Relaxed structures: Fm-3m CaO(100) on P63mc ZnO(10-10)

3 cells of CaO(100) on 2 of ZnO(10-10), with [011] along [1-210]; the film is strained by +2.3% and −4.6% in the plane and +0.6% along its normal. The learned potential PET-MAD placed the film on the substrate, for up to three pairs of terminations. DFT then relaxed up to 6 Å on each side of the interface, with the rest of the substrate held and the rest of the film rigid, and the same atoms of each slab alone.

The interface (24 Ca, 56 O and 32 Zn atoms), relaxed in r2SCAN+rVV10:
112
Lattice="3.232 0 0 0 10.4037 0 0 0 53.76" pbc="T T F"
O 1.613 3.217 7.186
O 1.613 8.418 7.186
Zn 1.609 5.027 7.51
Zn 1.609 10.229 7.51
Zn 3.229 2.608 7.988
Zn 3.229 7.809 7.988
O 3.225 0.644 8.115
O 3.225 5.846 8.115
O 3.231 3.235 9.944
O 3.231 8.436 9.944
Zn 3.231 5.194 10.017
Zn 3.231 10.396 10.017
O 1.615 0.644 10.894
Zn 1.615 2.624 10.862
O 1.615 5.846 10.894
Zn 1.615 7.826 10.862
Zn 1.616 0.002 12.748
O 1.616 3.228 12.748
Zn 1.616 5.204 12.748
O 1.616 8.43 12.748
O 0 0.627 13.681
Zn 0 2.603 13.681
O 0 5.829 13.681
Zn 0 7.805 13.681
Zn 0 0.002 15.547
O 0 3.228 15.547
Zn 0 5.204 15.547
O 0 8.43 15.547
O 1.616 0.627 16.48
Zn 1.616 2.603 16.48
O 1.616 5.829 16.48
Zn 1.616 7.805 16.48
Zn 1.616 0.002 18.346
O 1.616 3.228 18.346
Zn 1.616 5.204 18.346
O 1.616 8.43 18.346
O 0 0.627 19.279
Zn 0 2.603 19.279
O 0 5.829 19.279
Zn 0 7.805 19.279
Zn 0 0.002 21.145
O 0 3.228 21.145
Zn 0 5.204 21.145
O 0 8.43 21.145
O 1.616 0.627 22.078
Zn 1.616 2.603 22.078
O 1.616 5.829 22.078
Zn 1.616 7.805 22.078
Zn 1.615 5.17 23.934
O 1.619 8.408 23.942
Zn 1.618 10.383 23.904
O 1.62 3.201 23.991
O 0.001 0.705 24.744
Zn 0.004 7.68 24.83
O 3.231 5.721 24.878
Zn 0.004 2.671 24.979
Zn 0.001 10.318 26.475
O 0.009 8.394 26.634
Zn 3.224 5.244 26.828
O 0.013 3.144 26.991
O 1.617 0.28 27.522
O 1.607 6.035 27.582
Zn 1.627 8.01 27.632
Zn 1.632 2.21 27.727
Ca 0.029 10.299 29.514
O 1.645 8.461 29.598
O 1.648 1.791 29.733
Ca 0.034 6.588 29.692
Ca 0.032 3.452 29.942
O 1.652 5.003 30.095
O 0.032 10.267 32.013
Ca 1.648 8.525 32.068
Ca 1.649 1.585 32.151
O 0.033 3.296 32.245
O 0.033 6.835 32.168
Ca 1.649 5.094 32.277
O 1.649 1.597 34.576
Ca 0.033 3.332 34.576
O 1.649 5.065 34.576
Ca 0.033 6.799 34.576
O 1.649 8.533 34.576
Ca 0.033 10.267 34.576
Ca 1.649 1.597 36.988
O 0.033 3.332 36.988
Ca 1.649 5.065 36.988
O 0.033 6.799 36.988
Ca 1.649 8.533 36.988
O 0.033 10.267 36.988
O 1.649 1.597 39.4
Ca 0.033 3.332 39.4
O 1.649 5.065 39.4
Ca 0.033 6.799 39.4
O 1.649 8.533 39.4
Ca 0.033 10.267 39.4
Ca 1.649 1.597 41.812
O 0.033 3.332 41.812
Ca 1.649 5.065 41.812
O 0.033 6.799 41.812
Ca 1.649 8.533 41.812
O 0.033 10.267 41.812
O 1.649 1.597 44.2
Ca 0.034 3.33 44.212
O 1.649 5.065 44.2
Ca 0.034 6.798 44.212
O 1.649 8.533 44.2
Ca 0.034 10.266 44.212
Ca 1.65 1.594 46.591
O 0.032 3.328 46.555
Ca 1.65 5.062 46.591
O 0.032 6.796 46.555
Ca 1.65 8.53 46.591
O 0.032 10.264 46.555

The strained slab of Fm-3m CaO(100) alone (24 Ca and 24 O atoms), relaxed in r2SCAN+rVV10:
48
Lattice="3.232 0 0 0 10.4037 0 0 0 30.24" pbc="T T F"
Ca 0.038 3.317 6.733
Ca 0.038 6.784 6.733
Ca 0.038 10.252 6.733
O 1.654 1.583 6.756
O 1.654 5.05 6.756
O 1.654 8.518 6.756
Ca 1.654 1.583 9.106
O 0.038 3.317 9.096
Ca 1.654 5.051 9.106
O 0.038 6.785 9.096
Ca 1.654 8.519 9.106
O 0.038 10.253 9.096
O 1.654 1.584 11.502
Ca 0.038 3.318 11.502
O 1.654 5.052 11.502
Ca 0.038 6.786 11.502
O 1.654 8.52 11.502
Ca 0.038 10.254 11.502
Ca 1.654 1.584 13.914
O 0.038 3.318 13.914
Ca 1.654 5.052 13.914
O 0.038 6.786 13.914
Ca 1.654 8.52 13.914
O 0.038 10.254 13.914
O 1.654 1.584 16.326
Ca 0.038 3.318 16.326
O 1.654 5.052 16.326
Ca 0.038 6.786 16.326
O 1.654 8.52 16.326
Ca 0.038 10.254 16.326
Ca 1.654 1.584 18.738
O 0.038 3.318 18.738
Ca 1.654 5.052 18.738
O 0.038 6.786 18.738
Ca 1.654 8.52 18.738
O 0.038 10.254 18.738
O 1.654 1.583 21.126
Ca 0.039 3.317 21.138
O 1.654 5.051 21.126
Ca 0.039 6.784 21.138
O 1.654 8.519 21.126
Ca 0.039 10.252 21.138
Ca 1.655 1.58 23.518
O 0.037 3.314 23.482
Ca 1.655 5.048 23.518
O 0.037 6.782 23.482
Ca 1.655 8.516 23.518
O 0.037 10.25 23.482
